Relaxed structures from a DFT study of Ir(hfac) adsorbed on Ir(211)

They can include metastable forms and reference structures, such as a clean host or a free molecule. Learned potentials proposed many of the starting structures, and made any amorphous part.

A slab (C5F6HIr121O2), relaxed in rev-vdW-DF2 with the first 60 atoms held:
135
Lattice="13.643 0 0 -2.7286 13.3674 0 0 0 27.5" pbc="T T F"
Ir 6.822 0 6
Ir -0.273 1.337 6
Ir 6.276 2.674 6
Ir -0.819 4.01 6
Ir 5.73 5.347 6
Ir -1.364 6.684 6
Ir 5.184 8.02 6
Ir -1.91 9.357 6
Ir 4.639 10.694 6
Ir -2.456 12.031 6
Ir 2.183 0.446 6.788
Ir 8.732 1.782 6.788
Ir 1.637 3.119 6.788
Ir 8.186 4.456 6.788
Ir 1.091 5.792 6.788
Ir 7.64 7.129 6.788
Ir 0.546 8.466 6.788
Ir 7.094 9.803 6.788
Ir 0 11.139 6.788
Ir 6.549 12.476 6.788
Ir 11.187 0.891 7.575
Ir 4.093 2.228 7.575
Ir 10.642 3.565 7.575
Ir 3.547 4.901 7.575
Ir 10.096 6.238 7.575
Ir 3.002 7.575 7.575
Ir 9.55 8.912 7.575
Ir 2.456 10.248 7.575
Ir 9.004 11.585 7.575
Ir 1.91 12.922 7.575
Ir 0 0 8.363
Ir 6.549 1.337 8.363
Ir -0.546 2.674 8.363
Ir 6.003 4.01 8.363
Ir -1.091 5.347 8.363
Ir 5.457 6.684 8.363
Ir -1.637 8.02 8.363
Ir 4.912 9.357 8.363
Ir -2.183 10.694 8.363
Ir 4.366 12.031 8.363
Ir 9.004 0.446 9.151
Ir 1.91 1.782 9.151
Ir 8.459 3.119 9.151
Ir 1.364 4.456 9.151
Ir 7.913 5.792 9.151
Ir 0.819 7.129 9.151
Ir 7.367 8.466 9.151
Ir 0.273 9.803 9.151
Ir 6.822 11.139 9.151
Ir -0.273 12.476 9.151
Ir 4.366 0.891 9.938
Ir 10.914 2.228 9.938
Ir 3.82 3.565 9.938
Ir 10.369 4.901 9.938
Ir 3.274 6.238 9.938
Ir 9.823 7.575 9.938
Ir 2.729 8.912 9.938
Ir 9.277 10.248 9.938
Ir 2.183 11.585 9.938
Ir 8.732 12.922 9.938
Ir 6.794 0 10.722
Ir 13.339 1.328 10.721
Ir 6.249 2.669 10.712
Ir 12.804 4.008 10.72
Ir 5.704 5.338 10.727
Ir 12.25 6.678 10.727
Ir 5.157 8.021 10.712
Ir 11.707 9.353 10.721
Ir 4.613 10.69 10.715
Ir 11.162 12.027 10.723
Ir 8.696 1.773 11.448
Ir 7.06 9.797 11.449
Ir 2.15 0.44 11.459
Ir 1.597 3.109 11.466
Ir 8.155 4.455 11.452
Ir 1.053 5.781 11.466
Ir 7.609 7.127 11.45
Ir 0.505 8.458 11.459
Ir -0.038 11.136 11.461
Ir 6.518 12.47 11.453
Ir 4.078 2.225 12.236
Ir 11.197 0.914 12.294
Ir 10.632 3.569 12.293
Ir 3.54 4.9 12.267
Ir 10.111 6.214 12.297
Ir 3.001 7.581 12.264
Ir 9.558 8.903 12.261
Ir 2.459 10.247 12.264
Ir 9.009 11.599 12.259
Ir 1.907 12.923 12.267
Ir -0.545 2.675 13.132
Ir 6.008 4.059 13.126
Ir 12.533 5.342 13.136
Ir 5.444 6.695 13.119
Ir 12.006 8.013 13.146
Ir 4.902 9.363 13.14
Ir 11.448 10.688 13.136
Ir 4.366 12.035 13.13
Ir 0.013 0.008 13.152
Ir 6.56 1.301 13.15
Ir 9.012 0.419 13.781
Ir 1.914 1.782 13.792
Ir 8.408 3.104 13.762
Ir 1.367 4.447 13.792
Ir 7.877 5.847 13.77
Ir 0.799 7.118 13.787
Ir 7.332 8.48 13.777
Ir 0.248 9.805 13.784
Ir 6.795 11.124 13.777
Ir -0.286 12.479 13.787
Ir 4.333 0.89 14.542
Ir 3.8 3.544 14.541
Ir 3.175 6.226 14.506
Ir 9.713 7.6 14.502
Ir 2.617 8.891 14.504
Ir 9.175 10.231 14.498
Ir 2.081 11.562 14.505
Ir 8.644 12.866 14.503
Ir 10.813 2.194 14.567
Ir 10.227 4.894 14.635
Ir 6.178 2.677 15.29
O 10.7 2.616 16.512
C 10.713 3.968 16.545
O 7.61 3.255 16.703
F -0.546 3.942 16.689
C 9.517 4.781 16.767
C 8.145 4.395 16.914
F 5.963 5.382 17.001
C 11.991 4.491 17.225
H 9.725 5.762 17.2
F 12.107 5.839 17.15
F 7.648 6.725 17.361
C 7.203 5.46 17.524
F 11.968 4.162 18.543
F 7.101 5.232 18.858

A slab (C5F6HIr121O2), relaxed in rev-vdW-DF2 with the first 60 atoms held:
135
Lattice="13.643 0 0 -2.7286 13.3674 0 0 0 27.5" pbc="T T F"
Ir 6.822 0 6
Ir -0.273 1.337 6
Ir 6.276 2.674 6
Ir -0.819 4.01 6
Ir 5.73 5.347 6
Ir -1.364 6.684 6
Ir 5.184 8.02 6
Ir -1.91 9.357 6
Ir 4.639 10.694 6
Ir -2.456 12.031 6
Ir 2.183 0.446 6.788
Ir 8.732 1.782 6.788
Ir 1.637 3.119 6.788
Ir 8.186 4.456 6.788
Ir 1.091 5.792 6.788
Ir 7.64 7.129 6.788
Ir 0.546 8.466 6.788
Ir 7.094 9.803 6.788
Ir 0 11.139 6.788
Ir 6.549 12.476 6.788
Ir 11.187 0.891 7.575
Ir 4.093 2.228 7.575
Ir 10.642 3.565 7.575
Ir 3.547 4.901 7.575
Ir 10.096 6.238 7.575
Ir 3.002 7.575 7.575
Ir 9.55 8.912 7.575
Ir 2.456 10.248 7.575
Ir 9.004 11.585 7.575
Ir 1.91 12.922 7.575
Ir 0 0 8.363
Ir 6.549 1.337 8.363
Ir -0.546 2.674 8.363
Ir 6.003 4.01 8.363
Ir -1.091 5.347 8.363
Ir 5.457 6.684 8.363
Ir -1.637 8.02 8.363
Ir 4.912 9.357 8.363
Ir -2.183 10.694 8.363
Ir 4.366 12.031 8.363
Ir 9.004 0.446 9.151
Ir 1.91 1.782 9.151
Ir 8.459 3.119 9.151
Ir 1.364 4.456 9.151
Ir 7.913 5.792 9.151
Ir 0.819 7.129 9.151
Ir 7.367 8.466 9.151
Ir 0.273 9.803 9.151
Ir 6.822 11.139 9.151
Ir -0.273 12.476 9.151
Ir 4.366 0.891 9.938
Ir 10.914 2.228 9.938
Ir 3.82 3.565 9.938
Ir 10.369 4.901 9.938
Ir 3.274 6.238 9.938
Ir 9.823 7.575 9.938
Ir 2.729 8.912 9.938
Ir 9.277 10.248 9.938
Ir 2.183 11.585 9.938
Ir 8.732 12.922 9.938
Ir 13.346 1.332 10.717
Ir 6.249 2.668 10.712
Ir 12.801 4.008 10.722
Ir 5.699 5.344 10.725
Ir 12.254 6.68 10.721
Ir 5.155 8.018 10.714
Ir 11.722 9.353 10.711
Ir 4.606 10.697 10.703
Ir 11.162 12.023 10.72
Ir 4.065 13.366 10.716
Ir 2.146 0.437 11.449
Ir 8.695 1.776 11.454
Ir 1.603 3.118 11.458
Ir 8.149 4.451 11.458
Ir 1.07 5.789 11.451
Ir 7.606 7.127 11.462
Ir 0.522 8.453 11.461
Ir 7.052 9.793 11.466
Ir -0.029 11.126 11.455
Ir 6.513 12.469 11.457
Ir 11.191 0.893 12.257
Ir 4.093 2.234 12.271
Ir 10.647 3.568 12.259
Ir 3.54 4.916 12.296
Ir 10.103 6.242 12.262
Ir 2.99 7.561 12.291
Ir 9.545 8.91 12.259
Ir 2.464 10.221 12.29
Ir 9.008 11.582 12.26
Ir 1.916 12.917 12.258
Ir 6.546 1.341 13.138
Ir 13.081 2.664 13.137
Ir 6.004 4.016 13.119
Ir 5.471 6.651 13.104
Ir 12 8.026 13.148
Ir 4.912 9.406 13.127
Ir 11.435 10.691 13.137
Ir 4.364 12.032 13.124
Ir 10.907 13.364 13.145
Ir -1.087 5.348 13.157
Ir 8.981 0.45 13.782
Ir 1.874 1.762 13.773
Ir 8.441 3.111 13.783
Ir 1.333 4.44 13.772
Ir 7.923 5.774 13.792
Ir 0.774 7.123 13.765
Ir 0.25 9.804 13.774
Ir 6.815 11.163 13.792
Ir -0.305 12.465 13.772
Ir 7.317 8.458 13.863
Ir 4.25 0.855 14.493
Ir 10.816 2.208 14.502
Ir 3.723 3.493 14.502
Ir 10.282 4.875 14.504
Ir 9.723 7.557 14.505
Ir 9.17 10.227 14.503
Ir 2.071 11.593 14.499
Ir 8.636 12.914 14.503
Ir 2.691 8.946 14.588
Ir 3.202 6.154 14.715
Ir 5.12 7.982 15.243
O 1.955 8.705 16.56
C 2.325 6.319 16.692
C 3.795 6.209 16.757
H 1.777 5.432 17.022
O 4.583 7.289 16.999
C 1.686 7.573 17.024
F 5.63 4.721 17.078
F 3.623 3.852 17.242
C 4.371 4.979 17.467
F -0.435 6.713 17.616
C 0.558 7.516 18.076
F 0.049 8.723 18.334
F 4.375 5.178 18.802
F 1.02 6.981 19.231

A slab (C5F6HIr121O2), relaxed in rev-vdW-DF2 with the first 60 atoms held:
135
Lattice="13.643 0 0 -2.7286 13.3674 0 0 0 27.5" pbc="T T F"
Ir 6.822 0 6
Ir -0.273 1.337 6
Ir 6.276 2.674 6
Ir -0.819 4.01 6
Ir 5.73 5.347 6
Ir -1.364 6.684 6
Ir 5.184 8.02 6
Ir -1.91 9.357 6
Ir 4.639 10.694 6
Ir -2.456 12.031 6
Ir 2.183 0.446 6.788
Ir 8.732 1.782 6.788
Ir 1.637 3.119 6.788
Ir 8.186 4.456 6.788
Ir 1.091 5.792 6.788
Ir 7.64 7.129 6.788
Ir 0.546 8.466 6.788
Ir 7.094 9.803 6.788
Ir 0 11.139 6.788
Ir 6.549 12.476 6.788
Ir 11.187 0.891 7.575
Ir 4.093 2.228 7.575
Ir 10.642 3.565 7.575
Ir 3.547 4.901 7.575
Ir 10.096 6.238 7.575
Ir 3.002 7.575 7.575
Ir 9.55 8.912 7.575
Ir 2.456 10.248 7.575
Ir 9.004 11.585 7.575
Ir 1.91 12.922 7.575
Ir 0 0 8.363
Ir 6.549 1.337 8.363
Ir -0.546 2.674 8.363
Ir 6.003 4.01 8.363
Ir -1.091 5.347 8.363
Ir 5.457 6.684 8.363
Ir -1.637 8.02 8.363
Ir 4.912 9.357 8.363
Ir -2.183 10.694 8.363
Ir 4.366 12.031 8.363
Ir 9.004 0.446 9.151
Ir 1.91 1.782 9.151
Ir 8.459 3.119 9.151
Ir 1.364 4.456 9.151
Ir 7.913 5.792 9.151
Ir 0.819 7.129 9.151
Ir 7.367 8.466 9.151
Ir 0.273 9.803 9.151
Ir 6.822 11.139 9.151
Ir -0.273 12.476 9.151
Ir 4.366 0.891 9.938
Ir 10.914 2.228 9.938
Ir 3.82 3.565 9.938
Ir 10.369 4.901 9.938
Ir 3.274 6.238 9.938
Ir 9.823 7.575 9.938
Ir 2.729 8.912 9.938
Ir 9.277 10.248 9.938
Ir 2.183 11.585 9.938
Ir 8.732 12.922 9.938
Ir 6.794 0 10.722
Ir 13.339 1.328 10.721
Ir 6.249 2.669 10.712
Ir 12.804 4.008 10.72
Ir 5.704 5.338 10.727
Ir 12.25 6.678 10.727
Ir 5.157 8.021 10.712
Ir 11.708 9.353 10.721
Ir 4.613 10.69 10.715
Ir 11.162 12.027 10.723
Ir 8.696 1.773 11.448
Ir 7.06 9.797 11.449
Ir 2.15 0.44 11.459
Ir 1.597 3.109 11.467
Ir 8.156 4.455 11.452
Ir 1.053 5.78 11.466
Ir 7.609 7.127 11.45
Ir 0.505 8.458 11.459
Ir -0.038 11.136 11.461
Ir 6.518 12.471 11.453
Ir 4.078 2.225 12.236
Ir 11.197 0.914 12.294
Ir 10.632 3.57 12.293
Ir 3.54 4.9 12.267
Ir 10.111 6.215 12.297
Ir 3.001 7.581 12.264
Ir 9.558 8.903 12.261
Ir 2.46 10.247 12.264
Ir 9.009 11.599 12.26
Ir 1.907 12.923 12.267
Ir -0.545 2.675 13.132
Ir 6.008 4.059 13.126
Ir 12.533 5.342 13.136
Ir 5.444 6.695 13.119
Ir 12.006 8.013 13.146
Ir 4.902 9.363 13.14
Ir 11.448 10.688 13.136
Ir 4.366 12.036 13.13
Ir 0.013 0.008 13.152
Ir 6.56 1.301 13.151
Ir 9.012 0.419 13.781
Ir 1.914 1.782 13.792
Ir 8.408 3.104 13.762
Ir 1.367 4.447 13.792
Ir 7.877 5.847 13.77
Ir 0.799 7.118 13.787
Ir 7.332 8.48 13.777
Ir 0.248 9.805 13.784
Ir 6.795 11.125 13.777
Ir -0.286 12.479 13.787
Ir 4.333 0.89 14.542
Ir 3.801 3.543 14.541
Ir 3.175 6.226 14.506
Ir 9.713 7.6 14.502
Ir 2.617 8.891 14.504
Ir 9.175 10.231 14.498
Ir 2.081 11.562 14.505
Ir 8.644 12.866 14.503
Ir 10.812 2.194 14.567
Ir 10.227 4.894 14.635
Ir 6.178 2.678 15.29
O 10.7 2.618 16.512
C 10.712 3.97 16.545
O 7.607 3.257 16.705
F -0.547 3.945 16.692
C 9.516 4.782 16.768
C 8.144 4.398 16.916
F 5.966 5.394 16.991
C 11.989 4.493 17.226
H 9.725 5.763 17.2
F 12.104 5.842 17.15
F 7.654 6.727 17.372
C 7.202 5.463 17.525
F 11.964 4.167 18.544
F 7.089 5.228 18.856

A slab (C5F6HIr121O2), relaxed in rev-vdW-DF2 with the first 60 atoms held:
135
Lattice="13.643 0 0 -2.7286 13.3674 0 0 0 27.5" pbc="T T F"
Ir 6.822 0 6
Ir -0.273 1.337 6
Ir 6.276 2.674 6
Ir -0.819 4.01 6
Ir 5.73 5.347 6
Ir -1.364 6.684 6
Ir 5.184 8.02 6
Ir -1.91 9.357 6
Ir 4.639 10.694 6
Ir -2.456 12.031 6
Ir 2.183 0.446 6.788
Ir 8.732 1.782 6.788
Ir 1.637 3.119 6.788
Ir 8.186 4.456 6.788
Ir 1.091 5.792 6.788
Ir 7.64 7.129 6.788
Ir 0.546 8.466 6.788
Ir 7.094 9.803 6.788
Ir 0 11.139 6.788
Ir 6.549 12.476 6.788
Ir 11.187 0.891 7.575
Ir 4.093 2.228 7.575
Ir 10.642 3.565 7.575
Ir 3.547 4.901 7.575
Ir 10.096 6.238 7.575
Ir 3.002 7.575 7.575
Ir 9.55 8.912 7.575
Ir 2.456 10.248 7.575
Ir 9.004 11.585 7.575
Ir 1.91 12.922 7.575
Ir 0 0 8.363
Ir 6.549 1.337 8.363
Ir -0.546 2.674 8.363
Ir 6.003 4.01 8.363
Ir -1.091 5.347 8.363
Ir 5.457 6.684 8.363
Ir -1.637 8.02 8.363
Ir 4.912 9.357 8.363
Ir -2.183 10.694 8.363
Ir 4.366 12.031 8.363
Ir 9.004 0.446 9.151
Ir 1.91 1.782 9.151
Ir 8.459 3.119 9.151
Ir 1.364 4.456 9.151
Ir 7.913 5.792 9.151
Ir 0.819 7.129 9.151
Ir 7.367 8.466 9.151
Ir 0.273 9.803 9.151
Ir 6.822 11.139 9.151
Ir -0.273 12.476 9.151
Ir 4.366 0.891 9.938
Ir 10.914 2.228 9.938
Ir 3.82 3.565 9.938
Ir 10.369 4.901 9.938
Ir 3.274 6.238 9.938
Ir 9.823 7.575 9.938
Ir 2.729 8.912 9.938
Ir 9.277 10.248 9.938
Ir 2.183 11.585 9.938
Ir 8.732 12.922 9.938
Ir 13.337 1.325 10.716
Ir 6.262 2.671 10.714
Ir 12.797 4.004 10.717
Ir 5.706 5.339 10.721
Ir 12.249 6.68 10.712
Ir 5.163 8.017 10.718
Ir 11.705 9.351 10.712
Ir 4.615 10.689 10.721
Ir 11.16 12.021 10.706
Ir 4.066 13.365 10.72
Ir 2.14 0.443 11.471
Ir 8.705 1.78 11.458
Ir 1.594 3.109 11.466
Ir 8.16 4.443 11.463
Ir 1.065 5.788 11.455
Ir 7.61 7.119 11.457
Ir 0.509 8.457 11.454
Ir 7.062 9.8 11.456
Ir -0.038 11.133 11.457
Ir 6.518 12.476 11.455
Ir 11.16 0.915 12.282
Ir 4.083 2.227 12.262
Ir 10.642 3.574 12.296
Ir 3.553 4.9 12.263
Ir 10.101 6.215 12.297
Ir 3.012 7.577 12.259
Ir 9.558 8.897 12.261
Ir 2.459 10.249 12.256
Ir 9.007 11.605 12.264
Ir 1.917 12.925 12.261
Ir 6.536 1.337 13.146
Ir -0.545 2.705 13.097
Ir 5.982 4.014 13.146
Ir -1.072 5.344 13.079
Ir 5.456 6.682 13.136
Ir -1.631 8.021 13.134
Ir 4.9 9.351 13.136
Ir -2.183 10.691 13.123
Ir 4.367 12.026 13.152
Ir -2.698 13.334 13.165
Ir 8.954 0.419 13.772
Ir 8.404 3.119 13.768
Ir 1.369 4.477 13.797
Ir 7.894 5.785 13.782
Ir 0.804 7.133 13.779
Ir 7.34 8.464 13.778
Ir 0.258 9.794 13.783
Ir 6.808 11.134 13.776
Ir -0.268 12.455 13.791
Ir 1.862 1.782 13.872
Ir 4.263 0.869 14.502
Ir 3.722 3.546 14.51
Ir 3.182 6.231 14.505
Ir 9.712 7.593 14.5
Ir 2.635 8.895 14.502
Ir 9.177 10.219 14.493
Ir 2.098 11.558 14.503
Ir 8.703 12.886 14.521
Ir 10.367 4.928 14.579
Ir 10.718 2.115 14.706
Ir 13.233 1.417 15.269
O 11.506 4.931 16.282
C 10.122 2.936 16.646
C 10.344 4.398 16.632
C 11.042 1.833 16.827
H 9.088 2.678 16.897
O 12.391 1.881 16.995
F 9.137 0.425 17.31
F 8.375 12.838 17.303
F 8.152 4.907 17.446
F 9.618 6.536 17.436
C 10.443 0.629 17.581
C 9.466 5.204 17.596
F 10.562 0.84 18.91
F 9.803 4.908 18.878
